Relaxed structures from a DFT study of the aqueous cleavage of the In-O bond of [In(OH)3-OSi(OH)3]⁻ (a cluster model of a silicate of In) by HF with H3O⁺; 3 further explicit waters, its parts already together

They can include metastable forms and fragments. Learned potentials proposed many of the starting structures.

The reactants' complex (1 F, 16 H, 1 In, 11 O and 1 Si atoms, singlet), relaxed in B3LYP-D4 in a continuum of water:
30
pbc="F F F"
O -2.178 2.1 1.998
Si -1.479 0.693 1.513
O -2.023 -0.498 2.512
O -2 0.391 -0.031
O 0.112 0.877 1.583
In 1.707 0.243 0.455
O 3.677 0.675 0.759
O 1.089 -0.96 -1.223
O 1.811 -1.742 1.557
F -1.188 -1.934 -0.802
O 1.584 2.05 -0.904
O 0.642 0.368 -3.498
O -0.658 -2.719 1.575
O -0.886 2.009 -1.903
H -3.143 2.131 2.069
H -1.622 -1.382 2.346
H -1.767 -0.517 -0.386
H 4.074 0 1.329
H 0.995 -0.467 -2.089
H 2.125 -1.636 2.47
H -0.909 -2.556 0.618
H 0.145 -0.186 -4.119
H 0.659 2.163 -1.266
H 1.799 2.875 -0.441
H -0.018 0.989 -3.113
H 0.179 -1.394 -1.067
H -0.821 -3.657 1.756
H -1.423 2.796 -2.08
H -1.388 1.461 -1.244
H 0.907 -2.171 1.624

The products' complex (1 F, 16 H, 1 In, 11 O and 1 Si atoms, singlet), relaxed in B3LYP-D4 in a continuum of water:
30
pbc="F F F"
O -0.682 0.34 2.308
Si -0.224 1.653 1.435
O -0.471 3.044 2.263
O 1.38 1.634 1.173
O -1.079 1.688 0.032
In 0.673 -1.244 -1.514
O 0.915 0.274 -3.175
O -1.295 -0.668 -1.124
O 0.661 -2.838 0.09
F 0.941 -2.706 -2.907
O 2.165 -0.239 -0.492
O -2.41 -1.341 1.203
O 1.055 -1.79 2.485
O 0.273 2.647 -2.196
H -1.414 -0.246 1.954
H -1.359 3.22 2.608
H 1.711 0.923 0.535
H 0.683 1.196 -2.846
H -1.823 -0.634 -1.936
H -0.166 -3.345 0.131
H 0.505 -0.97 2.496
H 0.339 0.105 -3.938
H -3.34 -1.069 1.206
H 2.655 -0.869 0.059
H -2.089 -1.18 0.273
H 1.971 -1.482 2.568
H -1.233 0.806 -0.434
H 1.063 3.127 -1.902
H -0.21 2.415 -1.367
H 0.804 -2.453 1.009

An intermediate (1 F, 16 H, 1 In, 11 O and 1 Si atoms, singlet), relaxed in B3LYP-D4 in a continuum of water:
30
pbc="F F F"
O 1 2.648 1.218
Si 0.612 1.125 1.709
O 1.957 0.218 1.967
O -0.101 1.407 3.174
O -0.368 0.405 0.647
In 0.042 -1.104 -0.798
O -1.201 -2.602 0.378
O -1.943 -0.555 -1.762
O 1.097 0.431 -2.096
F 0.207 -2.449 -2.36
O 1.815 -1.73 0.206
O 0.822 -3.61 1.788
O -2.123 1.873 -0.668
O 0.274 2.899 -1.454
H 0.845 2.841 0.266
H 2.051 -0.544 1.32
H -0.243 0.638 3.744
H -1.889 -2.174 0.913
H -1.915 -0.581 -2.732
H 0.811 1.373 -1.93
H -2.877 2.232 -0.176
H -0.584 -3.052 1.024
H 1.346 -2.948 1.25
H 2.539 -1.91 -0.411
H 0.894 -3.31 2.707
H -2.192 0.374 -1.509
H -1.54 1.396 -0.008
H 0.372 3.658 -2.049
H -0.693 2.771 -1.31
H 0.985 0.278 -3.048

An intermediate (1 F, 16 H, 1 In, 11 O and 1 Si atoms, singlet), relaxed in B3LYP-D4 in a continuum of water:
30
pbc="F F F"
O 0.934 2.718 2.281
Si 0.735 1.105 2.068
O 2.131 0.321 2.29
O -0.458 0.725 3.11
O 0.241 0.729 0.522
In 0.831 -1.106 -0.859
O -0.338 -2.401 0.605
O -0.947 -0.636 -1.9
O 1.964 0.42 -2.12
F 1.305 -2.704 -2.106
O 2.489 -1.35 0.406
O -2.218 -0.942 1.861
O -2.306 0.783 -0.217
O -0.099 1.218 -3.609
H 1.731 3.127 1.91
H 2.361 -0.376 1.569
H -1.131 0.07 2.8
H 0.238 -2.783 1.288
H -1.945 0.228 -0.979
H 2.369 1.12 -1.581
H -2.827 1.505 -0.596
H -1.058 -1.916 1.096
H -3.018 -1.347 2.228
H 3.308 -1.186 -0.085
H -2.509 -0.324 1.147
H -1.331 -1.439 -2.284
H -0.705 0.951 0.292
H -0.567 0.544 -3.037
H -0.49 2.073 -3.374
H 1.31 0.875 -2.725
